Relaxed structures: Fm-3m NaF(100) on Pnma Ca3SiO(001)

6 cells of NaF(100) on 1 of Ca3SiO(001), with [011] along [100]; the film is strained by +3.2% and −2.8% in the plane and +0.1% along its normal. The learned potential PET-MAD placed the film on the substrate, for up to three pairs of terminations. DFT then relaxed up to 6 Å on each side of the interface, with the rest of the substrate held and the rest of the film rigid, and the same atoms of each slab alone.

The interface (42 Ca, 48 F, 48 Na, 14 O and 14 Si atoms), relaxed in r2SCAN+rVV10:
166
Lattice="6.6321 0 0 0 9.3745 0 0 0 56" pbc="T T F"
Ca 1.152 0.004 7.617
Ca 1.152 4.689 7.616
Ca 3.467 7.03 8.686
O 3.128 4.707 8.813
O 3.129 9.352 8.813
Ca 3.38 2.344 8.866
Si 0.096 2.345 8.987
Si 0.126 7.03 9.052
Ca 5.114 4.732 10.272
Ca 5.112 9.329 10.273
Ca 1.83 4.803 10.703
Ca 1.83 9.254 10.704
Ca 6.631 2.343 12.003
O 0.003 0.012 12.177
Si 3.334 2.347 12.157
O 0.004 4.675 12.176
Si 3.387 7.031 12.16
Ca 6.562 7.031 12.307
Ca 1.614 0.155 13.85
Ca 4.93 0.155 13.762
Ca 1.614 4.532 13.85
Ca 4.93 4.532 13.762
Ca 3.313 7.031 15.251
O 3.316 0 15.469
Si 6.616 2.344 15.466
O 3.316 4.687 15.469
Si 0.016 7.031 15.472
Ca 3.319 2.344 15.687
Ca 5.019 4.842 17.088
Ca 5.019 9.219 17.088
Ca 1.702 4.842 17.176
Ca 1.702 9.219 17.176
Ca 0.003 2.344 18.577
O 0 0 18.795
Si 3.3 2.344 18.798
O 0 4.687 18.795
Si 3.333 7.031 18.792
Ca 6.629 7.031 19.013
Ca 4.93 0.155 20.414
Ca 4.93 4.532 20.414
Ca 1.614 0.155 20.502
Ca 1.614 4.532 20.502
Ca 3.313 7.031 21.903
O 3.316 0 22.121
Si 6.616 2.344 22.118
O 3.316 4.687 22.121
Si 0.016 7.031 22.124
Ca 3.319 2.344 22.339
Ca 5.019 4.842 23.74
Ca 5.019 9.219 23.74
Ca 1.702 4.842 23.828
Ca 1.702 9.219 23.828
Ca 0.087 2.346 25.226
O 6.623 0.01 25.437
Si 3.234 2.349 25.395
O 6.624 4.684 25.438
Si 3.306 7.033 25.457
Ca 6.607 7.035 25.639
Ca 4.786 0.248 26.908
Ca 4.789 4.449 26.912
Ca 1.538 0.129 27.316
Ca 1.539 4.573 27.312
Ca 3.237 7.037 28.565
Si 6.629 7.039 28.633
Si 6.543 2.354 28.689
O 3.48 0.039 28.781
O 3.483 4.666 28.785
Ca 3.043 2.357 29.236
Ca 5.463 4.794 29.925
Ca 5.46 9.29 29.916
F 2.678 2.397 31.832
Na 0.954 7.082 31.808
Na 0.935 0.919 32.176
Na 0.943 3.885 32.19
F 5.763 5.381 32.175
F 5.767 8.777 32.174
Na 4.149 7.083 32.344
F 2.558 5.49 32.405
F 2.561 8.687 32.396
Na 4.141 0.901 32.516
Na 4.127 3.901 32.528
F 5.817 2.41 32.558
F 0.908 0.863 34.612
F 0.91 3.951 34.615
Na 5.881 5.516 34.575
Na 2.499 5.571 34.633
F 0.838 7.094 34.622
F 4.228 7.094 34.606
Na 2.5 8.619 34.625
Na 5.881 8.671 34.575
F 4.164 0.856 34.705
Na 5.877 2.408 34.722
F 4.162 3.959 34.712
Na 2.517 2.405 34.756
Na 0.877 0.834 36.939
Na 0.877 3.988 36.94
F 2.53 5.546 36.932
F 5.853 5.53 36.919
Na 0.863 7.099 36.919
Na 4.203 7.099 36.908
F 2.53 8.652 36.93
F 5.853 8.668 36.919
Na 4.192 0.837 36.957
F 2.526 2.411 36.973
F 5.859 2.411 36.962
Na 4.192 3.986 36.959
F 0.876 0.85 39.225
F 4.192 0.85 39.225
Na 2.534 2.413 39.225
Na 5.85 2.413 39.225
F 0.876 3.975 39.225
F 4.192 3.975 39.225
Na 2.534 5.537 39.225
Na 5.85 5.537 39.225
F 0.876 7.1 39.225
F 4.192 7.1 39.225
Na 2.534 8.662 39.225
Na 5.85 8.662 39.225
Na 0.876 0.85 41.501
Na 4.192 0.85 41.501
F 2.534 2.413 41.501
F 5.85 2.413 41.501
Na 0.876 3.975 41.501
Na 4.192 3.975 41.501
F 2.534 5.537 41.501
F 5.85 5.537 41.501
Na 0.876 7.1 41.501
Na 4.192 7.1 41.501
F 2.534 8.662 41.501
F 5.85 8.662 41.501
F 0.876 0.85 43.777
F 4.192 0.85 43.777
Na 2.534 2.413 43.777
Na 5.85 2.413 43.777
F 0.876 3.975 43.777
F 4.192 3.975 43.777
Na 2.534 5.537 43.777
Na 5.85 5.537 43.777
F 0.876 7.1 43.777
F 4.192 7.1 43.777
Na 2.534 8.662 43.777
Na 5.85 8.662 43.777
Na 0.881 0.854 46.069
Na 4.197 0.854 46.069
F 2.541 2.417 46.063
F 5.857 2.417 46.063
Na 0.881 3.978 46.069
Na 4.197 3.978 46.069
F 2.541 5.542 46.063
F 5.857 5.542 46.063
Na 0.881 7.103 46.069
Na 4.197 7.103 46.069
F 2.541 8.666 46.063
F 5.857 8.666 46.063
Na 2.535 2.41 48.341
Na 5.851 2.41 48.341
Na 2.535 5.535 48.341
Na 5.851 5.535 48.341
Na 2.535 8.66 48.341
Na 5.851 8.66 48.341
F 0.878 0.849 48.376
F 4.194 0.849 48.376
F 0.878 3.974 48.376
F 4.194 3.974 48.376
F 0.878 7.098 48.376
F 4.194 7.098 48.376

The strained slab of Fm-3m NaF(100) alone (48 F and 48 Na atoms), relaxed in r2SCAN+rVV10:
96
Lattice="6.6321 0 0 0 9.3745 0 0 0 30.24" pbc="T T F"
Na 0.868 0.846 7.134
Na 4.184 0.846 7.133
F 2.527 2.408 7.118
F 5.843 2.408 7.116
Na 0.868 3.97 7.134
Na 4.184 3.97 7.134
F 2.526 5.533 7.116
F 5.843 5.533 7.117
Na 0.868 7.095 7.135
Na 4.185 7.095 7.13
F 2.526 8.658 7.116
F 5.843 8.658 7.116
F 0.868 0.847 9.414
F 4.184 0.847 9.415
Na 2.525 2.409 9.415
Na 5.841 2.409 9.41
F 0.868 3.972 9.414
F 4.184 3.972 9.415
Na 2.525 5.534 9.409
Na 5.841 5.534 9.41
F 0.868 7.097 9.414
F 4.184 7.097 9.413
Na 2.526 8.658 9.409
Na 5.841 8.658 9.41
Na 0.867 0.848 11.702
Na 4.184 0.847 11.702
F 2.526 2.411 11.701
F 5.842 2.411 11.701
Na 0.867 3.974 11.702
Na 4.184 3.974 11.702
F 2.526 5.536 11.701
F 5.842 5.536 11.701
Na 0.867 7.098 11.701
Na 4.183 7.098 11.701
F 2.526 8.66 11.701
F 5.842 8.66 11.701
F 0.868 0.849 13.989
F 4.184 0.849 13.989
Na 2.526 2.411 13.989
Na 5.842 2.411 13.989
F 0.868 3.973 13.989
F 4.184 3.973 13.989
Na 2.526 5.536 13.989
Na 5.842 5.536 13.989
F 0.868 7.098 13.989
F 4.184 7.098 13.989
Na 2.526 8.661 13.989
Na 5.842 8.661 13.989
Na 0.868 0.849 16.265
Na 4.184 0.849 16.265
F 2.526 2.411 16.265
F 5.842 2.411 16.265
Na 0.868 3.973 16.265
Na 4.184 3.973 16.265
F 2.526 5.536 16.265
F 5.842 5.536 16.265
Na 0.868 7.098 16.265
Na 4.184 7.098 16.265
F 2.526 8.661 16.265
F 5.842 8.661 16.265
F 0.868 0.849 18.541
F 4.184 0.849 18.541
Na 2.526 2.411 18.541
Na 5.842 2.411 18.541
F 0.868 3.973 18.541
F 4.184 3.973 18.541
Na 2.526 5.536 18.541
Na 5.842 5.536 18.541
F 0.868 7.098 18.541
F 4.184 7.098 18.541
Na 2.526 8.661 18.541
Na 5.842 8.661 18.541
Na 0.874 0.852 20.832
Na 4.19 0.852 20.832
F 2.533 2.415 20.827
F 5.849 2.415 20.827
Na 0.874 3.977 20.832
Na 4.19 3.977 20.832
F 2.533 5.54 20.827
F 5.849 5.54 20.827
Na 0.874 7.102 20.832
Na 4.19 7.102 20.832
F 2.533 8.665 20.827
F 5.849 8.665 20.827
F 0.871 0.847 23.14
F 4.187 0.847 23.14
Na 2.527 2.409 23.104
Na 5.843 2.409 23.104
F 0.871 3.972 23.14
F 4.187 3.972 23.14
Na 2.527 5.533 23.104
Na 5.843 5.533 23.104
F 0.871 7.097 23.14
F 4.187 7.097 23.14
Na 2.527 8.658 23.104
Na 5.843 8.658 23.104

The interface (42 Ca, 48 F, 48 Na, 14 O and 14 Si atoms), relaxed in r2SCAN+rVV10:
166
Lattice="6.6321 0 0 0 9.3745 0 0 0 56" pbc="T T F"
Ca 5.509 0.002 7.602
Ca 5.507 4.69 7.601
Ca 3.151 7.032 8.649
Ca 3.257 2.344 8.841
O 3.513 4.712 8.792
O 3.512 9.352 8.793
Si 6.549 2.344 8.985
Si 6.537 7.031 9.043
Ca 1.56 4.731 10.315
Ca 1.562 9.33 10.317
Ca 4.836 4.816 10.657
Ca 4.836 9.242 10.657
Ca 0.013 2.344 11.999
O 6.618 0.011 12.179
Si 3.271 2.345 12.152
O 6.618 4.675 12.179
Si 3.259 7.034 12.162
Ca 0.081 7.031 12.31
Ca 4.93 0.155 13.763
Ca 4.93 4.532 13.763
Ca 1.614 0.155 13.851
Ca 1.614 4.532 13.851
Ca 3.313 7.031 15.252
O 3.316 0 15.47
Si 6.616 2.344 15.467
O 3.316 4.687 15.47
Si 0.016 7.031 15.473
Ca 3.319 2.344 15.687
Ca 5.019 4.842 17.089
Ca 5.019 9.219 17.089
Ca 1.702 4.842 17.177
Ca 1.702 9.219 17.177
Ca 0.003 2.344 18.578
O 0 0 18.796
Si 3.3 2.344 18.799
O 0 4.687 18.796
Si 3.333 7.031 18.793
Ca 6.629 7.031 19.013
Ca 4.93 0.155 20.415
Ca 4.93 4.532 20.415
Ca 1.614 0.155 20.503
Ca 1.614 4.532 20.503
Ca 3.313 7.031 21.904
O 3.316 0 22.122
Si 6.616 2.344 22.119
O 3.316 4.687 22.122
Si 0.016 7.031 22.125
Ca 3.319 2.344 22.339
Ca 5.019 4.842 23.741
Ca 5.019 9.219 23.741
Ca 1.702 4.842 23.829
Ca 1.702 9.219 23.829
Ca 6.54 2.344 25.222
O 0.024 0.009 25.439
Si 3.395 2.344 25.399
O 0.024 4.68 25.439
Si 3.36 7.032 25.468
Ca 0.022 7.031 25.645
Ca 1.825 0.261 26.95
Ca 1.825 4.428 26.95
Ca 5.072 0.12 27.283
Ca 5.072 4.569 27.283
Si 0 7.032 28.637
Ca 3.395 7.032 28.581
Si 0.073 2.344 28.693
O 3.143 0.034 28.801
O 3.143 4.655 28.802
Ca 3.605 2.345 29.258
Ca 1.156 4.782 29.935
Ca 1.156 9.281 29.935
Na 5.676 7.03 31.821
F 3.957 2.343 31.854
Na 5.692 0.86 32.204
Na 5.692 3.826 32.204
F 0.863 5.332 32.19
F 0.864 8.729 32.189
F 4.073 5.432 32.417
Na 2.482 7.03 32.354
F 4.074 8.628 32.417
Na 2.498 0.841 32.534
Na 2.498 3.845 32.534
F 0.815 2.343 32.572
F 5.722 0.797 34.629
F 5.722 3.885 34.629
Na 0.75 5.45 34.589
Na 4.131 5.504 34.644
F 2.403 7.028 34.62
F 5.793 7.028 34.639
Na 0.75 8.605 34.589
Na 4.131 8.552 34.644
F 2.468 0.788 34.723
Na 0.756 2.341 34.736
F 2.468 3.893 34.723
Na 4.113 2.341 34.769
F 0.778 5.456 36.935
F 4.101 5.472 36.947
Na 2.428 7.025 36.922
Na 5.768 7.025 36.934
F 0.778 8.593 36.935
F 4.101 8.578 36.946
Na 2.439 0.763 36.972
Na 5.754 0.761 36.954
F 0.773 2.337 36.976
F 4.105 2.337 36.987
Na 2.439 3.912 36.973
Na 5.754 3.914 36.955
F 2.439 0.774 39.241
F 5.755 0.774 39.241
Na 0.781 2.336 39.241
Na 4.097 2.336 39.241
F 2.439 3.899 39.241
F 5.755 3.899 39.241
Na 0.781 5.461 39.241
Na 4.097 5.461 39.241
F 2.439 7.024 39.241
F 5.755 7.024 39.241
Na 0.781 8.586 39.241
Na 4.097 8.586 39.241
Na 2.439 0.774 41.517
Na 5.755 0.774 41.517
F 0.781 2.336 41.517
F 4.097 2.336 41.517
Na 2.439 3.899 41.517
Na 5.755 3.899 41.517
F 0.781 5.461 41.517
F 4.097 5.461 41.517
Na 2.439 7.024 41.517
Na 5.755 7.024 41.517
F 0.781 8.586 41.517
F 4.097 8.586 41.517
F 2.439 0.774 43.793
F 5.755 0.774 43.793
Na 0.781 2.336 43.793
Na 4.097 2.336 43.793
F 2.439 3.899 43.793
F 5.755 3.899 43.793
Na 0.781 5.461 43.793
Na 4.097 5.461 43.793
F 2.439 7.024 43.793
F 5.755 7.024 43.793
Na 0.781 8.586 43.793
Na 4.097 8.586 43.793
Na 2.444 0.777 46.085
Na 5.76 0.777 46.085
F 0.788 2.34 46.079
F 4.104 2.34 46.079
Na 2.444 3.902 46.085
Na 5.76 3.902 46.085
F 0.788 5.465 46.079
F 4.104 5.465 46.079
Na 2.444 7.027 46.085
Na 5.76 7.027 46.085
F 0.788 8.59 46.079
F 4.104 8.59 46.079
F 2.441 0.772 48.392
F 5.758 0.772 48.392
Na 0.782 2.334 48.357
Na 4.098 2.334 48.357
F 2.441 3.897 48.392
F 5.758 3.897 48.392
Na 0.782 5.459 48.357
Na 4.098 5.459 48.357
F 2.441 7.022 48.392
F 5.758 7.022 48.392
Na 0.782 8.584 48.357
Na 4.098 8.584 48.357

The interface (42 Ca, 48 F, 48 Na, 14 O and 14 Si atoms), relaxed in r2SCAN+rVV10:
166
Lattice="6.6321 0 0 0 9.3745 0 0 0 53.76" pbc="T T F"
Ca 5.651 0.018 6.6
Ca 1.009 4.676 6.612
Ca 3.315 7.035 7.677
Ca 3.313 2.338 7.834
O 3.01 4.701 7.777
O 3.633 9.357 7.768
Si 0.01 2.345 7.998
Si 0.014 7.04 8.039
Ca 5.03 4.746 9.296
Ca 1.641 9.314 9.349
Ca 4.912 9.264 9.64
Ca 1.762 4.786 9.68
Ca 0.006 2.345 11.005
Si 3.304 2.343 11.146
O 0.01 0.011 11.184
O 6.614 4.675 11.181
Si 3.326 7.037 11.15
Ca 0.006 7.029 11.319
Ca 4.93 0.155 12.763
Ca 4.93 4.532 12.763
Ca 1.614 0.155 12.85
Ca 1.614 4.532 12.85
Ca 3.313 7.031 14.252
O 3.316 0 14.47
Si 6.616 2.344 14.467
O 3.316 4.687 14.47
Si 0.016 7.031 14.472
Ca 3.319 2.344 14.687
Ca 5.019 4.842 16.089
Ca 5.019 9.219 16.089
Ca 1.702 4.842 16.176
Ca 1.702 9.219 16.176
Ca 0.003 2.344 17.578
O 0 0 17.796
Si 3.3 2.344 17.798
O 0 4.687 17.796
Si 3.333 7.031 17.793
Ca 6.629 7.031 18.013
Ca 4.93 0.155 19.415
Ca 4.93 4.532 19.415
Ca 1.614 0.155 19.502
Ca 1.614 4.532 19.502
Ca 3.313 7.031 20.904
O 3.316 0 21.122
Si 6.616 2.344 21.119
O 3.316 4.687 21.122
Si 0.016 7.031 21.124
Ca 3.319 2.344 21.339
Ca 5.019 4.842 22.741
Ca 5.019 9.219 22.741
Ca 1.702 4.842 22.828
Ca 1.702 9.219 22.828
Ca 6.627 2.348 24.281
O 0.012 4.694 24.418
O 6.623 9.363 24.421
Si 3.309 2.324 24.455
Si 3.327 7.043 24.455
Ca 0.005 7.022 24.588
Ca 1.735 0.108 25.949
Ca 4.839 4.596 25.892
Ca 5.027 0.052 26.238
Ca 1.567 4.604 26.346
Ca 3.331 7.048 27.633
Si 6.6 7.027 27.613
Si 6.592 2.34 27.652
O 3.528 4.672 27.729
O 3.023 0 27.8
Ca 3.374 2.306 27.815
Ca 5.491 4.739 28.976
Ca 1.01 9.323 28.984
Na 2.024 3.301 30.884
F 4.027 4.863 30.938
Na 2.089 6.4 30.937
Na 5.308 0.217 31.001
F 0.311 4.846 31.073
F 0.604 8.205 31.138
F 3.73 1.804 31.208
Na 5.538 6.678 31.158
F 3.743 7.982 31.248
F 0.568 1.558 31.28
Na 5.539 3.06 31.279
Na 2.3 0.216 31.515
Na 3.818 4.879 33.312
F 5.425 0.194 33.43
F 2.134 3.336 33.379
Na 0.478 4.874 33.397
F 2.127 6.422 33.354
F 5.486 6.457 33.428
Na 0.494 8.033 33.447
Na 0.499 1.73 33.504
Na 3.793 1.789 33.503
F 5.471 3.301 33.483
Na 3.805 7.965 33.497
F 2.175 0.185 33.633
Na 5.461 0.186 35.734
Na 2.152 3.325 35.711
Na 5.467 3.325 35.746
F 0.496 4.876 35.724
F 3.807 4.88 35.696
Na 2.148 6.428 35.703
Na 5.472 6.426 35.727
F 0.489 7.995 35.74
Na 2.156 0.184 35.81
F 0.491 1.754 35.762
F 3.811 1.762 35.765
F 3.814 7.983 35.761
F 2.163 0.184 38.031
F 5.479 0.184 38.031
Na 0.504 1.747 38.031
Na 3.821 1.747 38.031
F 2.163 3.309 38.031
F 5.479 3.309 38.031
Na 0.504 4.871 38.031
Na 3.821 4.871 38.031
F 2.163 6.434 38.031
F 5.479 6.434 38.031
Na 0.504 7.996 38.031
Na 3.821 7.996 38.031
Na 2.163 0.184 40.307
Na 5.479 0.184 40.307
F 0.504 1.747 40.307
F 3.821 1.747 40.307
Na 2.163 3.309 40.307
Na 5.479 3.309 40.307
F 0.504 4.871 40.307
F 3.821 4.871 40.307
Na 2.163 6.434 40.307
Na 5.479 6.434 40.307
F 0.504 7.996 40.307
F 3.821 7.996 40.307
F 2.163 0.184 42.583
F 5.479 0.184 42.583
Na 0.504 1.747 42.583
Na 3.821 1.747 42.583
F 2.163 3.309 42.583
F 5.479 3.309 42.583
Na 0.504 4.871 42.583
Na 3.821 4.871 42.583
F 2.163 6.434 42.583
F 5.479 6.434 42.583
Na 0.504 7.996 42.583
Na 3.821 7.996 42.583
Na 2.168 0.188 44.874
Na 5.484 0.188 44.874
F 0.511 1.75 44.869
F 3.827 1.75 44.869
Na 2.168 3.312 44.874
Na 5.484 3.312 44.874
F 0.511 4.875 44.869
F 3.827 4.875 44.869
Na 2.168 6.437 44.874
Na 5.484 6.437 44.874
F 0.511 8 44.869
F 3.827 8 44.869
Na 0.505 1.744 47.146
Na 3.821 1.744 47.146
Na 0.505 4.869 47.146
Na 3.821 4.869 47.146
Na 0.505 7.994 47.146
Na 3.821 7.994 47.146
F 2.165 0.183 47.181
F 5.481 0.183 47.181
F 2.165 3.307 47.181
F 5.481 3.307 47.181
F 2.165 6.432 47.181
F 5.481 6.432 47.181
